Relaxed crystal structures

Sr2ScAsO6 (Fm-3m), relaxed in r2SCAN:
{"group": "Fm-3m", "cell": {"a": 7.813}, "sites": [["Sr", "8c", 0.25, 0.25, 0.25], ["Sc", "4b", 0.5, 0.5, 0.5], ["As", "4a", 0, 0, 0], ["O", "24e", 0.2352, 0, 0]]}

SrLaMgAsO6 (R3), relaxed in r2SCAN:
{"group": "R3", "cell": {"a": 5.47, "c": 13.308}, "sites": [["Sr", "3a", 0, 0, 0.25], ["La", "3a", 0, 0, 0.7502], ["Mg", "3a", 0, 0, 0.5003], ["As", "3a", 0, 0, 0], ["O", "9b", 0.1175, 0.3145, 0.0797], ["O", "9b", 0.8736, 0.6849, 0.921]]}

BaLaMgAsO6 (F-43m), relaxed in r2SCAN:
{"group": "F-43m", "cell": {"a": 7.825}, "sites": [["Ba", "4c", 0.25, 0.25, 0.25], ["La", "4d", 0.75, 0.75, 0.75], ["Mg", "4b", 0.5, 0.5, 0.5], ["As", "4a", 0, 0, 0], ["O", "24f", 0.2361, 0, 0]]}

SrLaMgAsO6 (P21/m), no spin, relaxed in r2SCAN:
{"group": "P2_1/m", "cell": {"a": 5.475, "b": 5.453, "c": 7.717, "beta": 90.04}, "sites": [["Sr", "2e", 0.2458, 0.25, 0.0001], ["La", "2e", 0.247, 0.25, 0.4998], ["Mg", "2e", 0.749, 0.25, 0.2431], ["As", "2e", 0.7505, 0.25, 0.7501], ["O", "2e", 0.7172, 0.25, 0.9825], ["O", "2e", 0.7849, 0.25, 0.509], ["O", "4f", 0.0141, 0.512, 0.2431], ["O", "4f", 0.4869, 0.5128, 0.2774]]}

Sr3PbSc2As2O12 (Pn-3m), relaxed in r2SCAN:
{"group": "Pn-3m", "origin": 1, "cell": {"a": 7.83}, "sites": [["Pb", "2a", 0, 0, 0], ["Sr", "6d", 0, 0.5, 0.5], ["As", "4b", 0.25, 0.25, 0.25], ["Sc", "4c", 0.75, 0.75, 0.75], ["O", "24k", 0.2515, 0.2515, 0.015]]}

BaLaMgAsO6 (P42/mmc), relaxed in r2SCAN:
{"group": "P4_2/mmc", "cell": {"a": 5.549, "c": 7.772}, "sites": [["Ba", "2e", 0, 0, 0.25], ["La", "2f", 0.5, 0.5, 0.25], ["As", "2c", 0, 0.5, 0], ["Mg", "2d", 0, 0.5, 0.5], ["O", "4i", 0, 0.5, 0.2361], ["O", "8q", 0.2467, 0.2738, 0]]}

BaSrLa2Mg2As2O12 (P42/nnm), relaxed in r2SCAN:
{"group": "P4_2/nnm", "origin": 1, "cell": {"a": 7.777, "c": 7.748}, "sites": [["Ba", "2a", 0, 0, 0], ["Sr", "2b", 0, 0, 0.5], ["La", "4c", 0, 0.5, 0], ["As", "4e", 0.25, 0.25, 0.25], ["Mg", "4f", 0.75, 0.75, 0.75], ["O", "8m", 0.2542, 0.2542, 0.0135], ["O", "16n", 0.0129, 0.258, 0.2502]]}

SrAcMgAsO6 (P42/mmc), relaxed in r2SCAN:
{"group": "P4_2/mmc", "cell": {"a": 5.506, "c": 7.809}, "sites": [["Sr", "2e", 0, 0, 0.25], ["Ac", "2f", 0.5, 0.5, 0.25], ["As", "2c", 0, 0.5, 0], ["Mg", "2d", 0, 0.5, 0.5], ["O", "4i", 0, 0.5, 0.2363], ["O", "8q", 0.2395, 0.2661, 0]]}

SrAcMgAsO6 (P4/nmm), relaxed in r2SCAN:
{"group": "P4/nmm", "origin": 2, "cell": {"a": 5.51, "c": 7.813}, "sites": [["Sr", "2a", 0.75, 0.25, 0], ["Ac", "2b", 0.75, 0.25, 0.5], ["As", "2c", 0.25, 0.25, 0.2455], ["Mg", "2c", 0.25, 0.25, 0.7603], ["O", "2c", 0.25, 0.25, 0.0161], ["O", "2c", 0.25, 0.25, 0.4895], ["O", "8j", 0.4865, 0.4865, 0.255]]}

SrAcMgAsO6 (Pnma), relaxed in r2SCAN:
{"group": "Pnma", "cell": {"a": 12.519, "b": 5.677, "c": 8.922}, "sites": [["Ac", "4c", 0.1049, 0.25, 1.0017], ["Sr", "4c", 0.0593, 0.75, 0.6492], ["Mg", "4c", 0.1013, 0.75, 0.2439], ["As", "4c", 0.2053, 0.25, 0.4179], ["O", "8d", 0.0066, 0.9929, 0.1613], ["O", "8d", 0.129, 0.0015, 0.4307], ["O", "4c", 0.2975, 0.25, 0.5562], ["O", "4c", 0.2584, 0.25, 0.245]]}
